Relaxed surfaces of FeS2 (Pa-3)

Miller indices refer to the conventional cell with roughly a = 5.4 Å. A slab's termination, or an adsorbate's site, needn't be the most stable one. Unless it was free, the lattice is the bulk crystal's, which may come from another functional.

A (100) slab (8 Fe and 16 S atoms), relaxed in r2SCAN:
24
Lattice="5.403 0 0 0 5.403 0 0 0 23.4871" pbc="T T F"
S 2.057 2.031 7.093
S 0.644 4.733 7.093
Fe 2.656 0.052 7.797
Fe 0.045 2.753 7.797
S 4.777 0.642 8.251
S 3.328 3.344 8.251
S 2.078 0.618 9.777
S 0.623 3.319 9.777
Fe 2.701 2.693 10.389
Fe 0 5.394 10.389
S 4.779 2.069 11.021
S 3.325 4.771 11.021
S 2.078 2.069 12.466
S 0.623 4.771 12.466
Fe 0 2.693 13.098
Fe 2.702 5.394 13.098
S 4.779 0.618 13.71
S 3.325 3.319 13.71
S 2.075 0.642 15.236
S 0.626 3.344 15.236
Fe 5.358 0.052 15.69
Fe 2.747 2.753 15.69
S 4.759 2.031 16.395
S 3.346 4.733 16.395

A (110) slab (12 Fe and 24 S atoms), relaxed in r2SCAN:
36
Lattice="5.403 0 0 0 7.6409 0 0 0 25.7542" pbc="T T F"
S 2.979 0.054 7.195
S 4.734 4.893 8.088
S 0.581 6.588 8.072
Fe 2.745 5.842 8.215
Fe 2.811 1.812 8.279
S 4.868 1.891 8.912
S 2.062 3.824 9.089
Fe 0.043 0.012 10.006
Fe 5.39 3.815 9.979
S 3.358 6.759 10.047
S 2.116 0.89 10.065
S 3.33 3.814 10.883
S 0.64 5.731 11.036
S 4.803 1.038 11.917
Fe 2.716 1.915 11.931
S 0.63 2.791 11.908
Fe 2.723 5.72 11.916
S 4.804 5.729 12.79
S 2.103 0.002 12.965
Fe 0.022 0.011 13.838
S 3.331 2.94 13.846
Fe 0.014 3.816 13.824
S 2.102 4.692 13.837
S 3.341 0 14.718
S 0.628 1.917 14.872
S 4.817 4.84 15.689
Fe 2.745 5.718 15.748
S 0.657 6.613 15.707
Fe 2.689 1.916 15.776
S 4.764 1.907 16.665
S 2.166 3.839 16.842
Fe 0.109 3.919 17.475
Fe 0.043 7.53 17.539
S 2.032 0.837 17.666
S 3.283 6.783 17.683
S 0.277 5.677 18.56

A (211) slab (40 Fe and 80 S atoms), relaxed in r2SCAN with the first 36 atoms held:
120
Lattice="9.3582 0 0 0 15.2819 0 0 0 25.1687" pbc="T T F"
S 1.918 2.789 10.886
S 1.918 10.43 10.886
S 4.32 0.879 10.974
S 4.32 8.52 10.974
Fe 0 0 11.481
Fe 0 3.82 11.481
Fe 0 7.641 11.481
Fe 0 11.461 11.481
S 5.038 6.762 11.989
S 5.038 14.403 11.989
S 7.44 4.852 12.077
S 7.44 12.493 12.077
S 4.32 3.82 12.496
S 4.32 11.461 12.496
Fe 3.119 1.91 12.584
S 6.722 1.91 12.584
S 8.875 1.91 12.584
Fe 3.119 5.731 12.584
Fe 3.119 9.551 12.584
S 6.722 9.551 12.584
S 8.875 9.551 12.584
Fe 3.119 13.372 12.584
S 1.918 0 12.673
S 1.918 7.641 12.673
S 8.157 6.609 13.092
S 8.157 14.25 13.092
S 1.201 4.699 13.18
S 1.201 12.34 13.18
Fe 6.239 0 13.687
Fe 6.239 3.82 13.687
Fe 6.239 7.641 13.687
Fe 6.239 11.461 13.687
S 1.918 2.942 14.195
S 1.918 10.583 14.195
S 4.32 1.032 14.283
S 4.32 8.672 14.283
S 2.217 6.513 7.499
S 8.694 7.453 7.499
S 2.217 14.154 7.499
S 8.694 15.094 7.499
S 3.79 5.009 7.585
S 3.79 12.65 7.585
S 1.109 3.548 7.969
S 1.109 11.189 7.969
S 3.649 1.836 8.087
S 3.649 9.477 8.087
S 5.781 2.014 8.186
Fe 0.252 5.568 8.222
S 5.781 9.655 8.186
Fe 0.252 13.209 8.222
Fe 6.837 0.21 8.447
Fe 9.251 1.784 8.387
Fe 6.837 7.85 8.447
Fe 9.251 9.425 8.387
S 7.573 4.746 8.692
S 5.024 6.646 8.702
S 7.573 12.387 8.692
S 5.024 14.287 8.702
Fe 3.11 3.8 9.236
Fe 3.11 11.441 9.236
Fe 3.126 0.015 9.276
Fe 3.126 7.656 9.276
S 8.142 2.988 9.803
S 8.142 10.629 9.803
S 1.185 0.994 9.884
S 1.185 8.635 9.884
Fe 6.265 5.746 10.333
Fe 6.265 13.387 10.333
S 7.452 0.007 10.404
Fe 6.232 1.899 10.371
S 5.029 3.829 10.419
S 0.514 5.709 10.36
S 2.641 5.719 10.404
S 7.452 7.648 10.404
Fe 6.232 9.54 10.371
S 5.029 11.47 10.419
S 0.514 13.35 10.36
S 2.641 13.36 10.404
S 1.207 0.002 14.809
Fe 9.353 1.892 14.814
S 3.577 5.744 14.789
S 5.73 5.739 14.789
Fe 9.347 5.716 14.826
S 1.207 7.643 14.809
Fe 9.353 9.533 14.814
S 3.577 13.384 14.789
S 5.73 13.38 14.789
Fe 9.347 13.357 14.826
S 8.148 3.804 14.955
S 8.148 11.445 14.955
S 5.021 2.81 15.26
S 5.021 10.451 15.26
S 7.45 0.902 15.38
S 7.45 8.543 15.38
Fe 3.159 0.029 15.917
Fe 3.09 3.85 15.916
Fe 3.159 7.67 15.917
Fe 3.09 11.491 15.916
S 8.091 6.645 16.398
S 8.091 14.286 16.398
S 1.119 4.734 16.517
S 1.119 12.375 16.517
Fe 6.192 1.932 16.769
Fe 6.192 9.573 16.769
Fe 6.121 5.739 16.905
Fe 0.932 6.9 16.866
Fe 6.121 13.38 16.905
Fe 0.932 14.541 16.866
S 7.245 3.804 16.984
S 7.245 11.445 16.984
S 0.586 1.555 17.078
S 2.65 1.966 17.069
S 0.586 9.196 17.078
S 2.65 9.607 17.069
S 5.219 0.084 17.19
S 5.219 7.725 17.19
S 4.142 4.856 17.619
S 4.142 12.497 17.619
S 2.824 6.73 17.809
S 2.824 14.371 17.809

A (210) slab (40 Fe and 80 S atoms), relaxed in r2SCAN with the first 44 atoms held:
120
Lattice="10.8059 0 0 0 12.0814 0 0 0 26.2214" pbc="T T F"
S 0.621 4.458 10.972
S 6.024 4.458 10.972
S 2.08 10.499 10.972
S 7.483 10.499 10.972
S 2.08 1.486 11.069
S 7.483 1.486 11.069
S 0.621 7.527 11.069
S 6.024 7.527 11.069
Fe 0 1.208 11.903
Fe 5.403 1.208 11.903
Fe 2.701 7.249 11.903
Fe 8.104 7.249 11.903
S 3.323 0.93 12.736
S 8.726 0.93 12.736
S 4.782 6.971 12.736
S 10.185 6.971 12.736
S 3.323 3.999 12.833
S 8.726 3.999 12.833
S 4.782 10.04 12.833
S 10.185 10.04 12.833
Fe 0 4.833 13.111
Fe 5.403 4.833 13.111
Fe 2.701 10.873 13.111
Fe 8.104 10.873 13.111
S 2.08 5.666 13.389
S 7.483 5.666 13.389
S 0.621 11.707 13.389
S 6.024 11.707 13.389
S 0.621 2.694 13.485
S 6.024 2.694 13.485
S 2.08 8.735 13.485
S 7.483 8.735 13.485
Fe 2.701 2.416 14.319
Fe 8.104 2.416 14.319
Fe 0 8.457 14.319
Fe 5.403 8.457 14.319
S 4.782 2.138 15.152
S 10.185 2.138 15.152
S 4.782 5.207 15.249
S 10.185 5.207 15.249
S 3.323 8.179 15.152
S 8.726 8.179 15.152
S 3.323 11.248 15.249
S 8.726 11.248 15.249
Fe 2.39 4.725 7.405
Fe 0.311 10.766 7.405
S 0.096 4.537 7.724
S 2.605 10.578 7.724
S 4.579 4.537 7.874
S 8.928 10.578 7.874
S 3.4 1.576 7.982
S 8.751 1.654 7.965
S 10.107 7.617 7.982
S 4.757 7.694 7.965
Fe 0.001 2.394 8.361
Fe 5.349 2.475 8.408
Fe 2.7 8.435 8.361
Fe 8.158 8.516 8.408
S 7.49 3.263 8.494
S 6.018 9.304 8.494
S 6.082 0.387 8.626
S 7.426 6.428 8.626
S 0.627 0.317 8.732
S 2.088 3.087 8.672
S 2.074 6.357 8.732
S 0.613 9.127 8.672
Fe 5.377 6.032 9.433
Fe 8.13 12.073 9.433
Fe 2.658 0.018 9.461
Fe 0.044 6.059 9.461
S 8.709 5.744 10.216
S 4.798 11.784 10.216
S 4.778 2.791 10.444
S 10.172 2.797 10.395
S 3.341 5.758 10.363
S 3.335 8.838 10.395
S 8.729 8.832 10.444
S 10.167 11.798 10.363
Fe 2.7 3.604 10.735
Fe 8.097 3.625 10.669
Fe 0.002 9.645 10.735
Fe 5.41 9.666 10.669
Fe 5.402 0.021 15.493
Fe 10.799 0 15.545
Fe 2.708 6.041 15.545
Fe 8.105 6.062 15.493
S 2.065 0.822 15.818
S 7.481 0.839 15.791
S 0.637 6.863 15.818
S 6.027 6.88 15.791
S 7.468 3.9 15.869
S 6.04 9.941 15.869
S 2.09 3.93 15.999
S 0.612 9.971 15.999
Fe 5.426 3.635 16.77
Fe 10.768 3.602 16.774
Fe 2.739 9.643 16.774
Fe 8.082 9.675 16.77
S 4.796 0.52 17.543
S 8.742 3.265 17.498
S 8.712 6.561 17.543
S 4.766 9.306 17.498
S 3.359 3.291 17.598
S 10.148 9.331 17.598
S 10.176 0.379 17.722
S 3.332 6.419 17.722
Fe 2.704 1.197 17.834
Fe 10.804 7.238 17.834
Fe 8.03 1.176 17.854
Fe 5.477 7.217 17.854
S 0.632 1.976 18.249
S 2.07 8.017 18.249
S 6.086 2.049 18.262
S 7.421 8.09 18.262
S 6.212 5.138 18.39
S 7.295 11.179 18.39
S 10.694 5.116 18.452
S 2.813 11.157 18.452
Fe 8.43 4.922 18.817
Fe 5.077 10.963 18.817
